Relaxed structures: I4/mmm K2MgH4(001) on F-43m ZnS(110)

4 cells of K2MgH4(001) on 3 of ZnS(110), with [1-10] along [001]; the film is strained by +1.1% and −4.7% in the plane and +1.0% along its normal. The learned potential PET-MAD placed the film on the substrate, for up to three pairs of terminations. DFT then relaxed up to 6 Å on each side of the interface, with the rest of the substrate held and the rest of the film rigid, and the same atoms of each slab alone.

The interface (48 H, 24 K, 12 Mg, 30 S and 30 Zn atoms), relaxed in r2SCAN+rVV10:
144
Lattice="0 5.3705 0 -11.3925 0 0 0 0 51.2" pbc="T T F"
S -7.597 4.121 6.751
S -3.799 4.121 6.751
S -0.002 4.121 6.751
Zn -9.497 3.067 7.316
Zn -5.699 3.067 7.316
Zn -1.902 3.067 7.316
Zn -11.391 5.366 8.691
Zn -7.593 5.366 8.691
Zn -3.796 5.366 8.691
S -9.493 1.343 8.793
S -5.695 1.343 8.793
S -1.898 1.343 8.793
S -11.391 4.047 10.65
S -7.594 4.047 10.65
S -3.796 4.047 10.65
Zn -9.493 2.696 10.699
Zn -5.695 2.696 10.699
Zn -1.898 2.696 10.699
Zn -7.595 0 12.57
Zn -3.797 0 12.57
Zn 0 0 12.57
S -9.494 1.343 12.57
S -5.696 1.343 12.57
S -1.899 1.343 12.57
Zn -9.494 2.685 14.468
Zn -5.696 2.685 14.468
Zn -1.899 2.685 14.468
S -7.595 4.028 14.468
S -3.797 4.028 14.468
S 0 4.028 14.468
Zn -7.595 0 16.367
Zn -3.797 0 16.367
Zn 0 0 16.367
S -9.494 1.343 16.367
S -5.696 1.343 16.367
S -1.899 1.343 16.367
Zn -9.494 2.685 18.266
Zn -5.696 2.685 18.266
Zn -1.899 2.685 18.266
S -7.595 4.028 18.266
S -3.797 4.028 18.266
S 0 4.028 18.266
Zn -11.377 0.017 20.126
Zn -3.814 0.015 20.128
S -1.9 1.346 20.163
S -9.482 1.354 20.171
S -5.708 1.354 20.171
Zn -7.595 5.355 20.192
S -11.359 4 22.008
S -3.833 4.001 22.012
Zn -9.411 2.645 22.136
Zn -5.78 2.644 22.137
Zn -1.9 2.73 22.065
S -7.596 4.061 22.121
Zn -11.368 0.395 23.413
Zn -3.825 0.395 23.422
S -1.899 1.418 23.977
S -9.482 1.394 24.057
S -5.714 1.395 24.059
Zn -7.598 5.327 24.11
H -7.601 4.655 25.586
K -7.645 2.226 26.736
K -4.723 4.942 26.826
K -10.603 4.95 26.824
K -1.964 2.25 27.003
H -1.968 4.914 27.039
H -10.543 2.282 27.052
H -4.774 2.277 27.064
H -9.015 0.872 28.857
H -6.298 0.869 28.866
Mg -10.501 2.255 28.936
Mg -4.813 2.252 28.945
H -9.014 3.618 28.883
H -6.302 3.615 28.889
H -3.398 0.897 29.031
H -0.523 0.897 29.022
H -3.397 3.597 29.049
H -0.526 3.598 29.041
Mg -1.963 4.93 28.988
Mg -7.658 4.927 29.19
K -1.958 2.247 30.946
K -10.56 4.933 30.949
H -10.407 2.243 30.954
K -7.659 2.245 30.961
H -4.909 2.241 30.961
K -4.757 4.931 30.954
H -1.959 4.936 31.027
H -7.661 4.934 31.074
K -10.505 2.236 33.791
H -7.656 2.236 33.753
K -4.809 2.236 33.791
H -1.96 2.236 33.753
H -10.504 4.921 33.753
K -7.657 4.921 33.791
H -4.808 4.921 33.753
K -1.961 4.921 33.791
H -9.079 0.89 35.767
H -6.233 0.892 35.768
H -3.383 0.89 35.767
H -0.536 0.892 35.768
Mg -7.657 2.235 35.768
Mg -1.961 2.235 35.768
H -9.081 3.578 35.768
H -6.231 3.575 35.767
H -3.385 3.578 35.768
H -0.535 3.575 35.767
Mg -10.505 4.92 35.768
Mg -4.809 4.92 35.768
K -10.505 2.236 37.746
K -4.809 2.236 37.746
K -7.657 4.921 37.746
K -1.961 4.921 37.746
H -7.657 2.236 37.784
H -1.96 2.236 37.784
H -10.505 4.921 37.784
H -4.809 4.921 37.784
H -10.505 2.234 40.508
H -4.809 2.234 40.508
H -7.657 4.92 40.508
H -1.96 4.92 40.508
K -7.662 2.233 40.562
K -1.965 2.233 40.562
K -10.51 4.918 40.562
K -4.814 4.918 40.562
H -9.078 0.891 42.507
H -6.233 0.889 42.503
H -3.382 0.891 42.507
H -0.536 0.889 42.503
Mg -10.507 2.231 42.52
Mg -4.811 2.231 42.52
H -9.081 3.574 42.503
H -6.23 3.576 42.507
H -3.385 3.574 42.503
H -0.534 3.576 42.507
Mg -7.659 4.916 42.52
Mg -1.962 4.916 42.52
H -10.51 2.229 44.511
K -7.659 2.23 44.492
H -4.814 2.229 44.511
K -1.963 2.23 44.492
K -10.508 4.915 44.492
H -7.662 4.914 44.511
K -4.811 4.915 44.492
H -1.966 4.914 44.511

The strained slab of I4/mmm K2MgH4(001) alone (48 H, 24 K and 12 Mg atoms), relaxed in r2SCAN+rVV10:
84
Lattice="0 5.3705 0 -11.3925 0 0 0 0 30.72" pbc="T T F"
H -10.506 2.221 6.591
K -7.657 2.22 6.622
H -4.809 2.221 6.591
K -1.961 2.221 6.623
K -10.505 4.906 6.623
H -7.657 4.905 6.591
K -4.808 4.907 6.623
H -1.961 4.906 6.591
H -9.081 0.879 8.6
H -6.233 0.879 8.601
H -3.384 0.88 8.601
H -0.536 0.879 8.601
Mg -10.505 2.222 8.598
Mg -4.809 2.222 8.599
H -9.08 3.564 8.6
H -6.233 3.565 8.601
H -3.385 3.565 8.602
H -0.536 3.565 8.601
Mg -7.657 4.907 8.598
Mg -1.961 4.907 8.599
H -10.504 2.223 10.608
K -7.657 2.222 10.568
H -4.809 2.223 10.608
K -1.961 2.223 10.569
K -10.504 4.908 10.569
H -7.657 4.908 10.607
K -4.81 4.908 10.57
H -1.96 4.908 10.609
H -7.656 2.226 13.339
H -1.96 2.226 13.339
H -10.504 4.911 13.339
H -4.808 4.911 13.339
K -10.505 2.226 13.376
K -4.809 2.226 13.376
K -7.657 4.911 13.376
K -1.96 4.911 13.376
H -9.079 0.88 15.353
H -6.232 0.882 15.354
H -3.383 0.88 15.353
H -0.536 0.882 15.354
Mg -7.657 2.225 15.354
Mg -1.961 2.225 15.354
H -9.081 3.567 15.354
H -6.231 3.565 15.353
H -3.384 3.567 15.354
H -0.534 3.565 15.353
Mg -10.505 4.91 15.354
Mg -4.809 4.91 15.354
K -10.505 2.226 17.332
K -4.809 2.226 17.332
K -7.657 4.911 17.332
K -1.961 4.911 17.332
H -7.656 2.225 17.37
H -1.96 2.225 17.37
H -10.504 4.911 17.37
H -4.808 4.911 17.37
H -10.504 2.224 20.094
K -7.661 2.223 20.148
H -4.808 2.224 20.094
K -1.965 2.223 20.148
K -10.509 4.908 20.148
H -7.656 4.909 20.094
K -4.813 4.908 20.148
H -1.96 4.909 20.094
H -9.078 0.881 22.093
H -6.232 0.878 22.089
H -3.382 0.881 22.093
H -0.536 0.878 22.089
Mg -10.507 2.221 22.106
Mg -4.81 2.221 22.106
H -9.08 3.564 22.089
H -6.23 3.566 22.093
H -3.384 3.564 22.089
H -0.534 3.566 22.093
Mg -7.658 4.906 22.106
Mg -1.962 4.906 22.106
H -10.51 2.219 24.097
K -7.659 2.22 24.078
H -4.814 2.219 24.097
K -1.963 2.22 24.078
K -10.507 4.905 24.078
H -7.662 4.904 24.097
K -4.811 4.905 24.078
H -1.965 4.904 24.097
